Relaxed structures: P63/mmc Ti(10-10) on Pbcn CaB2O4(001)

11 cells of Ti(10-10) on 3 of CaB2O4(001), with [1-21-2] along [1-10]; the film is strained by +3.0% and −3.1% in the plane and +0.2% along its normal. The learned potential PET-MAD placed the film on the substrate, for up to three pairs of terminations. DFT then relaxed up to 6 Å on each side of the interface, with the rest of the substrate held and the rest of the film rigid, and the same atoms of each slab alone.

The interface (B72Ca36O144Ti110), relaxed in r2SCAN+rVV10:
362
Lattice="4.2764 11.6217 0 -12.8292 0 0 0 0 43.2" pbc="T T F"
B -11.281 2.208 6.833
B -7.004 2.208 6.833
B -2.728 2.208 6.833
B -9.143 3.597 6.831
B -4.867 3.597 6.831
B -0.59 3.597 6.831
O -11.686 0.951 6.859
O -7.409 0.951 6.859
O -3.133 0.951 6.859
O -9.89 2.421 6.859
O -5.614 2.421 6.859
O -1.338 2.421 6.859
O -7.753 3.383 6.861
O -3.477 3.383 6.861
O 0.8 3.383 6.861
O -9.549 4.854 6.853
O -5.273 4.854 6.853
O -0.996 4.854 6.853
Ca -9.45 0.091 7.598
Ca -5.174 0.091 7.598
Ca -0.898 0.091 7.598
Ca -7.315 5.715 7.595
Ca -3.038 5.715 7.595
Ca 1.238 5.715 7.595
O -7.968 8.207 7.792
O -3.692 8.207 7.792
O 0.584 8.207 7.792
O -5.831 9.221 7.795
O -1.555 9.221 7.795
O 2.722 9.221 7.795
B -9.339 8.093 8.099
B -5.063 8.093 8.099
B -0.786 8.093 8.099
B -7.202 9.335 8.102
B -2.925 9.335 8.102
B 1.351 9.335 8.102
O -9.794 6.958 8.598
O -5.518 6.958 8.598
O -1.241 6.958 8.598
O -7.659 10.467 8.604
O -3.382 10.467 8.604
O 0.894 10.467 8.604
O -9.534 1.006 9.67
O -5.257 1.006 9.67
O -0.981 1.006 9.67
O -7.395 4.804 9.669
O -3.119 4.804 9.669
O 1.158 4.804 9.669
B -9.965 2.239 9.892
B -5.688 2.239 9.892
B -1.412 2.239 9.892
B -7.827 3.57 9.89
B -3.55 3.57 9.89
B 0.726 3.57 9.89
O -11.346 2.417 10.032
O -7.07 2.417 10.032
O -2.793 2.417 10.032
O -9.208 3.392 10.032
O -4.931 3.392 10.032
O -0.655 3.392 10.032
Ca -9.704 5.844 10.621
Ca -5.428 5.844 10.621
Ca -1.151 5.844 10.621
Ca -7.567 11.585 10.623
Ca -3.291 11.585 10.623
Ca 0.985 11.585 10.623
O -9.223 8.224 11.318
O -4.947 8.224 11.318
O -0.67 8.224 11.318
O -7.085 9.208 11.323
O -2.809 9.208 11.323
O 1.468 9.208 11.323
B -7.839 8.051 11.422
B -3.563 8.051 11.422
B 0.714 8.051 11.422
B -5.701 9.381 11.423
B -1.425 9.381 11.423
B 2.852 9.381 11.423
O -7.402 6.813 11.582
O -3.126 6.813 11.582
O 1.151 6.813 11.582
O -5.264 10.62 11.582
O -0.988 10.62 11.582
O 3.289 10.62 11.582
O -11.842 1.002 12.721
O -7.565 1.002 12.721
O -3.289 1.002 12.721
O -9.704 4.809 12.721
O -5.427 4.809 12.721
O -1.151 4.809 12.721
B -11.406 2.235 12.922
B -7.13 2.235 12.922
B -2.853 2.235 12.922
B -9.268 3.575 12.922
B -4.992 3.575 12.922
B -0.715 3.575 12.922
O -10.02 2.413 13.054
O -5.743 2.413 13.054
O -1.467 2.413 13.054
O -7.882 3.398 13.054
O -3.605 3.398 13.054
O 0.671 3.398 13.054
Ca -9.528 0 13.677
Ca -5.252 0 13.677
Ca -0.975 0 13.677
Ca -7.39 5.811 13.677
Ca -3.114 5.811 13.677
Ca 1.163 5.811 13.677
O -7.882 8.224 14.301
O -3.605 8.224 14.301
O 0.671 8.224 14.301
O -5.743 9.209 14.301
O -1.467 9.209 14.301
O 2.809 9.209 14.301
B -9.268 8.046 14.432
B -4.992 8.046 14.432
B -0.715 8.046 14.432
B -7.13 9.386 14.432
B -2.853 9.386 14.432
B 1.423 9.386 14.432
O -9.704 6.813 14.634
O -5.427 6.813 14.634
O -1.151 6.813 14.634
O -7.565 10.62 14.634
O -3.289 10.62 14.634
O 0.987 10.62 14.634
O -9.54 1.002 15.773
O -5.264 1.002 15.773
O -0.988 1.002 15.773
O -7.402 4.809 15.773
O -3.126 4.809 15.773
O 1.151 4.809 15.773
B -9.976 2.235 15.974
B -5.699 2.235 15.974
B -1.423 2.235 15.974
B -7.838 3.575 15.974
B -3.561 3.575 15.974
B 0.715 3.575 15.974
O -11.362 2.413 16.106
O -7.086 2.413 16.106
O -2.809 2.413 16.106
O -9.224 3.398 16.106
O -4.948 3.398 16.106
O -0.671 3.398 16.106
Ca -11.854 0 16.729
Ca -7.577 0 16.729
Ca -3.301 0 16.729
Ca -9.716 5.811 16.729
Ca -5.439 5.811 16.729
Ca -1.163 5.811 16.729
O -9.224 8.224 17.353
O -4.948 8.224 17.353
O -0.671 8.224 17.353
O -7.086 9.209 17.353
O -2.809 9.209 17.353
O 1.467 9.209 17.353
B -7.838 8.046 17.484
B -3.561 8.046 17.484
B 0.715 8.046 17.484
B -5.699 9.386 17.484
B -1.423 9.386 17.484
B 2.853 9.386 17.484
O -7.402 6.813 17.686
O -3.126 6.813 17.686
O 1.151 6.813 17.686
O -5.264 10.62 17.686
O -0.988 10.62 17.686
O 3.289 10.62 17.686
O -11.838 1.018 18.834
O -7.629 1.059 18.776
O -1.189 4.818 18.836
O -3.278 0.958 18.884
O -9.722 4.847 18.859
O -5.414 4.806 18.856
B -2.854 2.21 19.018
B -11.413 2.261 19.024
B -7.155 2.265 19.013
B -9.278 3.613 19.043
B -4.994 3.558 19.035
B -0.736 3.584 18.994
O -1.47 2.406 19.072
O 0.65 3.416 19.132
O -5.765 2.414 19.159
O -10.031 2.451 19.172
O -7.889 3.438 19.165
O -3.611 3.362 19.166
Ca -9.548 0.013 19.735
Ca -0.994 0.001 19.75
Ca -7.38 5.839 19.79
Ca -3.183 5.799 19.778
Ca 1.133 5.832 19.802
Ca -0.967 11.575 19.809
O -1.506 9.134 20.104
O -3.679 8.251 20.29
O -5.81 9.236 20.307
B -2.869 9.376 20.337
O -7.948 8.245 20.353
O 0.597 8.16 20.443
O 2.719 9.201 20.414
B -0.802 8.001 20.485
B -5.05 8.089 20.503
B -7.183 9.395 20.503
O -3.242 10.639 20.514
B -9.32 8.071 20.563
B 1.337 9.324 20.641
O -9.729 6.837 20.832
O -1.277 6.802 20.801
O -5.475 6.859 20.772
O -7.628 10.618 20.759
O 0.874 10.526 20.956
O -1.068 1.112 21.779
O -9.633 0.945 21.932
O -7.382 4.776 21.923
O 1.182 4.875 21.923
O -5.225 0.902 21.985
B -10.015 2.223 22.019
O -7.072 2.346 22.04
O -11.399 2.466 22.047
B -7.82 3.518 22.024
B 0.689 3.651 22.02
O -3.434 4.726 21.972
B -1.439 2.345 22.099
O -9.215 3.358 22.052
O -0.712 3.52 22.055
B -5.722 2.088 22.32
O -2.772 2.47 22.544
B -3.675 3.511 22.455
Ca -3.28 11.561 22.622
Ca -11.934 0.179 22.692
Ca -9.66 5.646 22.732
Ca -5.412 5.786 22.818
O -2.124 9.318 22.776
Ca -3.073 0.067 22.924
O -4.993 3.165 22.889
Ca -1.583 5.913 22.927
O -4.467 9.513 23.036
O -3.477 7.336 23.424
B -3.33 8.724 23.371
O -0.35 7.891 23.542
B -0.969 9.138 23.504
O 3.381 10.681 23.625
O 1.784 8.881 23.682
O -6.577 7.344 23.915
O -8.681 8.382 23.943
B 3.11 9.356 24.085
B 0.966 7.816 24.306
O -6.559 9.837 24.255
B -5.06 9.853 24.308
B -7.281 8.488 24.368
O -0.52 10.078 24.408
O 1.495 6.458 24.526
O -4.595 11.285 24.639
Ti -5.236 2.518 25.293
Ti -3.864 7.457 25.391
Ti 3.606 11.151 25.545
Ti -2.123 3.366 25.565
Ti 0.402 4.774 25.647
Ti 1.306 9.733 25.648
Ti -7.718 1.159 25.69
Ti -6.862 6.597 25.687
Ti -1.294 8.438 25.746
Ti -10.479 0.21 25.757
Ti -9.736 5.766 25.838
Ti -1.062 11.415 25.97
Ti -3.687 10.141 26.245
Ti -8.967 8.428 26.267
Ti 0.139 1.931 26.417
Ti -10.061 2.961 26.408
Ti -7.381 3.947 26.418
Ti -2.835 0.89 26.55
Ti -4.597 4.909 26.488
Ti -1.902 5.922 26.547
Ti 1.033 7.269 26.545
Ti -6.331 9.235 26.473
Ti -6.212 1.815 27.887
Ti -9.112 0.816 28.042
Ti -3.621 2.924 28.14
Ti -0.895 3.913 28.081
Ti 1.807 4.973 28.114
Ti -8.301 6.067 28.079
Ti -5.481 7.103 28.073
Ti -2.893 8.176 28.092
Ti -0.169 9.345 28.113
Ti 2.587 10.281 28.124
Ti -7.587 11.304 28.073
Ti -2.497 10.873 28.836
Ti -1.282 1.314 28.892
Ti -11.396 2.344 28.933
Ti -8.65 3.407 28.896
Ti -5.995 4.471 28.912
Ti -0.519 6.626 28.887
Ti 2.238 7.654 28.937
Ti -7.839 8.681 28.943
Ti -5.198 9.821 28.929
Ti -3.992 0.282 28.974
Ti -3.228 5.527 28.994
Ti -10.434 0.26 30.612
Ti -7.712 1.317 30.612
Ti -4.991 2.373 30.612
Ti -2.27 3.43 30.612
Ti 0.452 4.487 30.612
Ti -9.656 5.543 30.612
Ti -6.935 6.6 30.612
Ti -4.213 7.656 30.612
Ti -1.492 8.713 30.612
Ti 1.229 9.769 30.612
Ti 3.951 10.826 30.612
Ti -2.658 0.789 31.459
Ti 0.063 1.845 31.459
Ti -10.045 2.902 31.459
Ti -7.324 3.958 31.459
Ti -4.602 5.015 31.459
Ti -1.881 6.071 31.459
Ti 0.84 7.128 31.459
Ti -9.267 8.184 31.459
Ti -6.546 9.241 31.459
Ti -3.825 10.297 31.459
Ti -1.103 11.354 31.459
Ti -9.08 0.795 33.141
Ti -6.359 1.851 33.141
Ti -3.637 2.908 33.141
Ti -0.916 3.964 33.141
Ti 1.805 5.021 33.141
Ti -8.303 6.077 33.141
Ti -5.581 7.134 33.141
Ti -2.86 8.19 33.141
Ti -0.139 9.247 33.141
Ti 2.583 10.303 33.141
Ti -7.525 11.36 33.141
Ti -4.026 0.264 33.973
Ti -1.304 1.321 33.973
Ti -11.412 2.377 33.973
Ti -8.691 3.434 33.973
Ti -5.969 4.49 33.973
Ti -3.248 5.547 33.973
Ti -0.527 6.603 33.973
Ti 2.195 7.66 33.973
Ti -7.913 8.716 33.973
Ti -5.192 9.773 33.973
Ti -2.471 10.829 33.973
Ti -10.447 0.257 35.556
Ti -7.726 1.313 35.556
Ti -5.004 2.37 35.556
Ti -2.283 3.426 35.556
Ti 0.438 4.483 35.556
Ti -9.669 5.539 35.556
Ti -6.948 6.596 35.556
Ti -4.227 7.652 35.556
Ti -1.505 8.709 35.556
Ti 1.216 9.765 35.556
Ti 3.937 10.822 35.556
Ti -2.671 0.786 36.367
Ti 0.051 1.842 36.367
Ti -10.057 2.899 36.367
Ti -7.336 3.955 36.367
Ti -4.614 5.012 36.367
Ti -1.893 6.068 36.367
Ti 0.828 7.125 36.367
Ti -9.28 8.181 36.367
Ti -6.558 9.238 36.367
Ti -3.837 10.294 36.367
Ti -1.115 11.351 36.367

The strained slab of P63/mmc Ti(10-10) alone (Ti110), relaxed in r2SCAN+rVV10:
110
Lattice="4.2764 11.6217 0 -12.8292 0 0 0 0 24" pbc="T T F"
Ti -10.394 0.236 6.609
Ti -7.673 1.293 6.609
Ti -4.952 2.349 6.609
Ti -2.23 3.406 6.609
Ti 0.491 4.462 6.609
Ti -9.617 5.519 6.609
Ti -6.895 6.575 6.609
Ti -4.174 7.632 6.609
Ti -1.453 8.688 6.609
Ti 1.269 9.745 6.609
Ti -8.839 10.801 6.609
Ti -2.62 0.766 7.419
Ti 0.101 1.822 7.419
Ti -10.007 2.879 7.419
Ti -7.285 3.935 7.419
Ti -4.564 4.992 7.419
Ti -1.843 6.048 7.419
Ti 0.878 7.105 7.419
Ti -9.229 8.161 7.419
Ti -6.508 9.218 7.419
Ti -3.787 10.274 7.419
Ti -1.065 11.331 7.419
Ti -9.035 0.766 9.036
Ti -6.314 1.823 9.036
Ti -3.592 2.88 9.036
Ti -0.871 3.936 9.036
Ti -10.979 4.993 9.036
Ti -8.258 6.049 9.036
Ti -5.536 7.106 9.036
Ti -2.815 8.162 9.036
Ti -0.094 9.219 9.036
Ti 2.628 10.275 9.036
Ti -7.48 11.332 9.036
Ti -3.981 0.238 9.884
Ti -1.26 1.295 9.884
Ti -11.368 2.351 9.884
Ti -8.646 3.408 9.884
Ti -5.925 4.464 9.884
Ti -3.204 5.521 9.884
Ti -0.482 6.577 9.884
Ti 2.239 7.634 9.884
Ti -7.869 8.69 9.884
Ti -5.148 9.747 9.884
Ti -2.426 10.803 9.884
Ti -10.393 0.237 11.573
Ti -7.672 1.293 11.573
Ti -4.951 2.35 11.573
Ti -2.229 3.406 11.573
Ti 0.492 4.463 11.573
Ti -9.616 5.519 11.573
Ti -6.894 6.576 11.573
Ti -4.173 7.632 11.573
Ti -1.452 8.689 11.573
Ti 1.27 9.745 11.573
Ti -8.838 10.802 11.573
Ti -2.618 0.765 12.42
Ti 0.103 1.822 12.42
Ti -10.005 2.878 12.42
Ti -7.283 3.935 12.42
Ti -4.562 4.991 12.42
Ti -1.841 6.048 12.42
Ti 0.881 7.104 12.42
Ti -9.227 8.161 12.42
Ti -6.506 9.217 12.42
Ti -3.784 10.274 12.42
Ti -1.063 11.33 12.42
Ti -9.04 0.771 14.102
Ti -6.318 1.827 14.102
Ti -3.597 2.884 14.102
Ti -0.876 3.941 14.102
Ti -10.984 4.997 14.102
Ti -8.262 6.054 14.102
Ti -5.541 7.11 14.102
Ti -2.82 8.167 14.102
Ti -0.098 9.223 14.102
Ti 2.623 10.28 14.102
Ti -7.485 11.336 14.102
Ti -3.985 0.24 14.934
Ti -1.264 1.297 14.934
Ti -11.372 2.353 14.934
Ti -8.65 3.41 14.934
Ti -5.929 4.466 14.934
Ti -3.208 5.523 14.934
Ti -0.486 6.579 14.934
Ti 2.235 7.636 14.934
Ti -7.873 8.693 14.934
Ti -5.152 9.749 14.934
Ti -2.43 10.806 14.934
Ti -10.407 0.233 16.517
Ti -7.685 1.29 16.517
Ti -4.964 2.346 16.517
Ti -2.243 3.403 16.517
Ti 0.479 4.459 16.517
Ti -9.629 5.516 16.517
Ti -6.908 6.572 16.517
Ti -4.186 7.629 16.517
Ti -1.465 8.685 16.517
Ti 1.256 9.742 16.517
Ti -8.852 10.798 16.517
Ti -2.63 0.762 17.328
Ti 0.091 1.818 17.328
Ti -10.017 2.875 17.328
Ti -7.295 3.931 17.328
Ti -4.574 4.988 17.328
Ti -1.853 6.044 17.328
Ti 0.869 7.101 17.328
Ti -9.239 8.158 17.328
Ti -6.518 9.214 17.328
Ti -3.796 10.271 17.328
Ti -1.075 11.327 17.328
